Relaxed structures: I4/mmm TiAl3(101) on P4/mmm MnPd(110)

5 cells of TiAl3(101) on 6 of MnPd(110), with [1-3-1] along [001]; the film is strained by −0.2% and −2.6% in the plane and +0.9% along its normal. The learned potential PET-MAD placed the film on the substrate, for up to three pairs of terminations. DFT then relaxed up to 6 Å on each side of the interface, with the rest of the substrate held and the rest of the film rigid, and the same atoms of each slab alone.

The interface (60 Al, 36 Mn, 36 Pd and 20 Ti atoms), relaxed in r2SCAN+rVV10:
152
Lattice="7.1991 0 0 0 12.0559 0 0 0 38.4" pbc="T T F"
Pd 1.8 0 6.793
Pd 5.399 0 6.793
Mn 0 2.009 6.793
Mn 3.6 2.009 6.793
Pd 1.8 4.019 6.793
Pd 5.399 4.019 6.793
Mn 0 6.028 6.793
Mn 3.6 6.028 6.793
Pd 1.8 8.037 6.793
Pd 5.399 8.037 6.793
Mn 0 10.047 6.793
Mn 3.6 10.047 6.793
Mn 0 0 8.803
Mn 3.6 0 8.803
Pd 1.8 2.009 8.803
Pd 5.399 2.009 8.803
Mn 0 4.019 8.803
Mn 3.6 4.019 8.803
Pd 1.8 6.028 8.803
Pd 5.399 6.028 8.803
Mn 0 8.037 8.803
Mn 3.6 8.037 8.803
Pd 1.8 10.047 8.803
Pd 5.399 10.047 8.803
Pd 1.8 0 10.812
Pd 5.399 0 10.812
Mn 0 2.009 10.812
Mn 3.6 2.009 10.812
Pd 1.8 4.019 10.812
Pd 5.399 4.019 10.812
Mn 0 6.028 10.812
Mn 3.6 6.028 10.812
Pd 1.8 8.037 10.812
Pd 5.399 8.037 10.812
Mn 0 10.047 10.812
Mn 3.6 10.047 10.812
Mn 7.176 0 12.814
Pd 1.791 2.011 12.805
Pd 5.406 2.01 12.805
Mn 0.01 4.026 12.801
Mn 3.607 4.018 12.822
Pd 1.804 6.028 12.812
Pd 5.409 6.037 12.83
Mn 3.607 8.035 12.829
Mn 7.193 8.031 12.84
Pd 1.797 10.035 12.819
Pd 5.388 10.041 12.814
Mn 3.603 12.051 12.806
Pd 1.783 0.017 14.738
Pd 5.369 0.014 14.84
Mn 3.627 1.99 14.813
Pd 1.786 4.013 14.788
Pd 5.456 4.008 14.787
Pd 1.816 8.018 14.817
Mn 3.639 10.035 14.845
Mn 7.121 10.04 14.819
Mn 7.166 2.021 14.866
Mn 0.026 6.044 14.87
Mn 3.603 6.018 14.852
Pd 5.385 8.036 14.89
Pd 1.749 10.09 16.631
Mn 3.67 3.879 16.66
Pd 1.808 2.02 16.779
Pd 5.407 5.936 16.823
Mn 0.004 12.046 16.783
Mn 3.379 0.002 16.871
Mn 0.09 4.119 16.926
Pd 1.887 6.03 16.879
Mn 0.079 8.109 16.923
Pd 5.397 1.99 16.99
Pd 5.332 10.093 16.962
Mn 3.626 8.007 17.062
Al 0.265 2.125 18.667
Al 5.134 12.034 18.661
Al 3.264 4.993 18.788
Al 6.059 7.01 18.882
Al 1.995 9.454 18.862
Ti 3.187 2.098 19.243
Ti 5.807 4.287 19.371
Ti 1.584 6.855 19.484
Ti 4.604 9.279 19.479
Ti 0.394 11.582 19.459
Al 1.309 4.073 20.312
Al 7.179 8.893 20.429
Al 2.99 11.393 20.352
Al 5.742 1.687 20.529
Al 4.228 6.547 20.562
Al 1.25 1.404 21.203
Al 4.005 3.787 21.263
Al 6.897 6.124 21.283
Al 2.643 8.623 21.313
Al 5.579 11.037 21.268
Al 1.004 10.748 22.146
Al 3.825 1.083 22.206
Al 6.694 3.504 22.189
Al 2.315 5.873 22.177
Al 5.274 8.331 22.199
Ti 6.486 0.792 23.049
Ti 2.118 3.188 23.049
Ti 0.688 7.995 23.039
Ti 3.607 10.441 23.041
Ti 4.99 5.591 23.076
Al 1.894 0.476 23.936
Al 4.761 2.893 23.935
Al 3.321 7.709 23.932
Al 6.231 10.134 23.927
Al 0.436 5.298 23.954
Al 4.527 0.18 24.819
Al 0.208 2.591 24.819
Al 3.087 5.003 24.819
Al 5.967 7.414 24.819
Al 1.647 9.825 24.819
Al 2.85 2.293 25.698
Al 5.729 4.704 25.698
Al 1.41 7.115 25.698
Al 4.289 9.526 25.698
Al 7.169 11.937 25.698
Ti 5.485 1.99 26.575
Ti 1.166 4.402 26.575
Ti 4.045 6.813 26.575
Ti 6.925 9.224 26.575
Ti 2.606 11.635 26.575
Al 0.917 1.689 27.443
Al 3.796 4.1 27.443
Al 6.676 6.511 27.443
Al 2.357 8.922 27.443
Al 5.236 11.334 27.443
Al 3.555 1.396 28.316
Al 6.434 3.807 28.316
Al 2.115 6.218 28.316
Al 4.995 8.629 28.316
Al 0.675 11.04 28.316
Al 6.189 1.103 29.172
Al 1.87 3.514 29.172
Al 4.749 5.925 29.172
Al 0.43 8.336 29.172
Al 3.309 10.748 29.172
Ti 1.631 0.796 30.083
Ti 4.51 3.208 30.083
Ti 0.191 5.619 30.083
Ti 3.07 8.03 30.083
Ti 5.95 10.441 30.083
Al 4.196 0.567 30.947
Al 7.076 2.978 30.947
Al 2.756 5.389 30.947
Al 5.636 7.8 30.947
Al 1.316 10.211 30.947
Al 6.706 0.452 31.694
Al 2.387 2.863 31.694
Al 5.266 5.274 31.694
Al 0.947 7.685 31.694
Al 3.827 10.097 31.694

The strained slab of I4/mmm TiAl3(101) alone (60 Al and 20 Ti atoms), relaxed in r2SCAN+rVV10:
80
Lattice="7.1991 0 0 0 12.0559 0 0 0 26.88" pbc="T T F"
Al 0.48 2.227 6.909
Al 3.359 4.638 6.909
Al 6.239 7.049 6.909
Al 1.92 9.461 6.909
Al 4.799 11.872 6.909
Ti 3.093 1.987 7.691
Ti 5.972 4.398 7.691
Ti 1.653 6.809 7.691
Ti 4.532 9.22 7.691
Ti 0.213 11.632 7.691
Al 5.726 1.657 8.593
Al 1.406 4.068 8.593
Al 4.286 6.48 8.593
Al 7.166 8.891 8.593
Al 2.846 11.302 8.593
Al 1.175 1.365 9.487
Al 4.054 3.776 9.487
Al 6.934 6.188 9.487
Al 2.614 8.599 9.487
Al 5.494 11.01 9.487
Al 3.809 1.065 10.378
Al 6.689 3.477 10.378
Al 2.37 5.888 10.378
Al 5.249 8.299 10.378
Al 0.93 10.71 10.378
Ti 6.447 0.763 11.269
Ti 2.128 3.174 11.269
Ti 5.007 5.585 11.269
Ti 0.688 7.996 11.269
Ti 3.567 10.408 11.269
Al 1.881 0.458 12.148
Al 4.761 2.87 12.148
Al 0.441 5.281 12.148
Al 3.321 7.692 12.148
Al 6.2 10.103 12.148
Al 4.516 0.162 13.034
Al 0.196 2.574 13.034
Al 3.076 4.985 13.034
Al 5.955 7.396 13.034
Al 1.636 9.807 13.034
Al 2.838 2.275 13.913
Al 5.718 4.686 13.913
Al 1.399 7.097 13.913
Al 4.278 9.509 13.913
Al 7.158 11.92 13.913
Ti 5.474 1.973 14.791
Ti 1.155 4.384 14.791
Ti 4.034 6.795 14.791
Ti 6.914 9.206 14.791
Ti 2.594 11.617 14.791
Al 0.906 1.671 15.659
Al 3.785 4.082 15.659
Al 6.665 6.494 15.659
Al 2.345 8.905 15.659
Al 5.225 11.316 15.659
Al 3.543 1.378 16.531
Al 6.423 3.789 16.531
Al 2.104 6.2 16.531
Al 4.983 8.612 16.531
Al 0.664 11.023 16.531
Al 6.178 1.085 17.388
Al 1.858 3.496 17.388
Al 4.738 5.908 17.388
Al 0.418 8.319 17.388
Al 3.298 10.73 17.388
Ti 1.619 0.779 18.299
Ti 4.499 3.19 18.299
Ti 0.18 5.601 18.299
Ti 3.059 8.012 18.299
Ti 5.939 10.424 18.299
Al 4.185 0.549 19.163
Al 7.064 2.96 19.163
Al 2.745 5.372 19.163
Al 5.625 7.783 19.163
Al 1.305 10.194 19.163
Al 6.695 0.434 19.91
Al 2.376 2.845 19.91
Al 5.255 5.257 19.91
Al 0.936 7.668 19.91
Al 3.815 10.079 19.91

The interface (60 Al, 36 Mn, 36 Pd and 20 Ti atoms), relaxed in r2SCAN+rVV10:
152
Lattice="7.1991 0 0 0 12.0559 0 0 0 38.4" pbc="T T F"
Pd 1.8 0 6.816
Pd 5.399 0 6.816
Mn 0 2.009 6.816
Mn 3.6 2.009 6.816
Pd 1.8 4.019 6.816
Pd 5.399 4.019 6.816
Mn 0 6.028 6.816
Mn 3.6 6.028 6.816
Pd 1.8 8.037 6.816
Pd 5.399 8.037 6.816
Mn 0 10.047 6.816
Mn 3.6 10.047 6.816
Mn 0 0 8.826
Mn 3.6 0 8.826
Pd 1.8 2.009 8.826
Pd 5.399 2.009 8.826
Mn 0 4.019 8.826
Mn 3.6 4.019 8.826
Pd 1.8 6.028 8.826
Pd 5.399 6.028 8.826
Mn 0 8.037 8.826
Mn 3.6 8.037 8.826
Pd 1.8 10.047 8.826
Pd 5.399 10.047 8.826
Pd 1.8 0 10.835
Pd 5.399 0 10.835
Mn 0 2.009 10.835
Mn 3.6 2.009 10.835
Pd 1.8 4.019 10.835
Pd 5.399 4.019 10.835
Mn 0 6.028 10.835
Mn 3.6 6.028 10.835
Pd 1.8 8.037 10.835
Pd 5.399 8.037 10.835
Mn 0 10.047 10.835
Mn 3.6 10.047 10.835
Pd 1.806 2.013 12.841
Pd 5.394 2.002 12.842
Mn 0.007 4.018 12.839
Mn 3.592 4.021 12.823
Pd 5.395 6.033 12.833
Mn 0.022 8.044 12.842
Pd 5.405 10.048 12.835
Mn 7.198 12.054 12.827
Mn 3.594 0.002 12.864
Pd 1.799 6.033 12.858
Mn 3.58 8.047 12.851
Pd 1.788 10.054 12.874
Mn 0.05 1.984 14.845
Pd 5.378 4.016 14.784
Pd 5.42 8.041 14.788
Pd 5.433 12.051 14.838
Pd 1.745 0.029 14.874
Mn 3.555 2.013 14.892
Pd 1.819 4.02 14.865
Mn 0.001 6.024 14.868
Mn 3.566 6.043 14.886
Pd 1.785 8.045 14.911
Mn 3.609 10.073 14.866
Mn 7.168 10.068 14.936
Mn 3.582 0.078 16.734
Mn 7.164 3.895 16.693
Pd 5.45 1.991 16.77
Mn 3.664 4.048 16.803
Mn 7.075 8.042 16.841
Mn 3.786 8.12 16.764
Pd 5.39 6.015 16.873
Pd 1.808 10.133 16.882
Pd 5.333 10.14 17
Mn 7.103 0.045 17.133
Pd 1.685 5.997 17.06
Pd 1.759 2.032 17.243
Al 1.935 8.269 18.419
Al 3.987 2.2 18.655
Al 6.927 5.395 18.677
Al 3.535 6.24 18.654
Al 7.11 9.879 18.809
Al 1.97 11.817 18.792
Al 2.037 4.138 18.931
Al 4.739 11.747 19.035
Al 6.831 2.372 19.102
Al 5.607 7.611 19.177
Ti 3.728 9.376 20.113
Ti 4.924 4.468 20.16
Ti 0.861 6.985 20.341
Ti 2.122 1.99 20.442
Ti 6.884 11.896 20.474
Al 4.907 1.758 21.117
Al 0.529 4.207 21.11
Al 3.501 6.661 21.212
Al 6.416 9.109 21.242
Al 2.158 11.428 21.338
Al 6.105 6.315 22.001
Al 1.846 8.758 22.044
Al 4.751 11.147 22.005
Al 3.179 3.902 22.056
Al 0.328 1.591 22.194
Al 5.826 3.648 22.903
Al 1.541 6.033 22.911
Al 4.462 8.462 22.928
Al 3.027 1.226 22.977
Al 0.159 10.87 22.992
Ti 5.634 0.913 23.825
Ti 1.307 3.354 23.833
Ti 4.193 5.745 23.794
Ti 7.083 8.143 23.801
Ti 2.793 10.556 23.839
Al 1.072 0.62 24.707
Al 3.952 3.031 24.707
Al 6.831 5.443 24.707
Al 2.512 7.854 24.707
Al 5.392 10.265 24.707
Al 3.719 0.316 25.593
Al 6.599 2.728 25.593
Al 2.279 5.139 25.593
Al 5.159 7.55 25.593
Al 0.839 9.961 25.593
Al 6.361 0.018 26.472
Al 2.042 2.429 26.472
Al 4.921 4.84 26.472
Al 0.602 7.251 26.472
Al 3.481 9.662 26.472
Ti 4.671 2.128 27.332
Ti 0.352 4.54 27.332
Ti 3.232 6.951 27.332
Ti 6.111 9.362 27.332
Ti 1.792 11.773 27.332
Al 0.105 1.824 28.218
Al 2.985 4.235 28.218
Al 5.864 6.647 28.218
Al 1.545 9.058 28.218
Al 4.425 11.469 28.218
Al 2.753 1.518 29.083
Al 5.633 3.929 29.083
Al 1.314 6.341 29.083
Al 4.193 8.752 29.083
Al 7.073 11.163 29.083
Al 5.401 1.216 30.002
Al 1.081 3.627 30.002
Al 3.961 6.038 30.002
Al 6.841 8.449 30.002
Al 2.521 10.86 30.002
Ti 0.822 0.917 30.855
Ti 3.701 3.328 30.855
Ti 6.581 5.739 30.855
Ti 2.261 8.15 30.855
Ti 5.141 10.562 30.855
Al 3.424 0.684 31.666
Al 6.304 3.095 31.666
Al 1.984 5.506 31.666
Al 4.864 7.917 31.666
Al 0.545 10.328 31.666

The strained slab of I4/mmm TiAl3(101) alone (60 Al and 20 Ti atoms), relaxed in r2SCAN+rVV10:
80
Lattice="7.1991 0 0 0 12.0559 0 0 0 26.88" pbc="T T F"
Al 1.529 0.158 6.932
Al 4.408 2.569 6.932
Al 0.089 4.981 6.932
Al 2.969 7.392 6.932
Al 5.848 9.803 6.932
Al 4.026 0.063 7.664
Al 6.905 2.474 7.664
Al 2.586 4.885 7.664
Al 5.466 7.296 7.664
Al 1.146 9.708 7.664
Ti 2.276 2.24 8.531
Ti 5.155 4.651 8.531
Ti 0.836 7.062 8.531
Ti 3.715 9.473 8.531
Ti 6.595 11.884 8.531
Al 4.917 1.929 9.465
Al 0.598 4.34 9.465
Al 3.477 6.751 9.465
Al 6.357 9.162 9.465
Al 2.038 11.573 9.465
Al 0.363 1.627 10.31
Al 3.243 4.038 10.31
Al 6.122 6.449 10.31
Al 1.803 8.86 10.31
Al 4.683 11.271 10.31
Al 2.987 1.344 11.197
Al 5.867 3.755 11.197
Al 1.548 6.166 11.197
Al 4.427 8.578 11.197
Al 0.108 10.989 11.197
Ti 5.625 1.038 12.075
Ti 1.305 3.449 12.075
Ti 4.185 5.861 12.075
Ti 7.065 8.272 12.075
Ti 2.745 10.683 12.075
Al 1.056 0.737 12.955
Al 3.936 3.148 12.955
Al 6.815 5.56 12.955
Al 2.496 7.971 12.955
Al 5.376 10.382 12.955
Al 3.703 0.433 13.841
Al 6.583 2.845 13.841
Al 2.263 5.256 13.841
Al 5.143 7.667 13.841
Al 0.823 10.078 13.841
Al 6.345 0.135 14.72
Al 2.026 2.546 14.72
Al 4.905 4.957 14.72
Al 0.586 7.368 14.72
Al 3.465 9.78 14.72
Ti 4.655 2.245 15.579
Ti 0.336 4.657 15.579
Ti 3.216 7.068 15.579
Ti 6.095 9.479 15.579
Ti 1.776 11.89 15.579
Al 0.089 1.941 16.465
Al 2.969 4.353 16.465
Al 5.848 6.764 16.465
Al 1.529 9.175 16.465
Al 4.409 11.586 16.465
Al 2.737 1.635 17.331
Al 5.617 4.047 17.331
Al 1.298 6.458 17.331
Al 4.177 8.869 17.331
Al 7.057 11.28 17.331
Al 5.385 1.333 18.249
Al 1.065 3.744 18.249
Al 3.945 6.155 18.249
Al 6.825 8.566 18.249
Al 2.505 10.977 18.249
Ti 0.806 1.034 19.103
Ti 3.685 3.445 19.103
Ti 6.565 5.856 19.103
Ti 2.245 8.267 19.103
Ti 5.125 10.679 19.103
Al 3.408 0.801 19.914
Al 6.288 3.212 19.914
Al 1.968 5.623 19.914
Al 4.848 8.034 19.914
Al 0.529 10.445 19.914
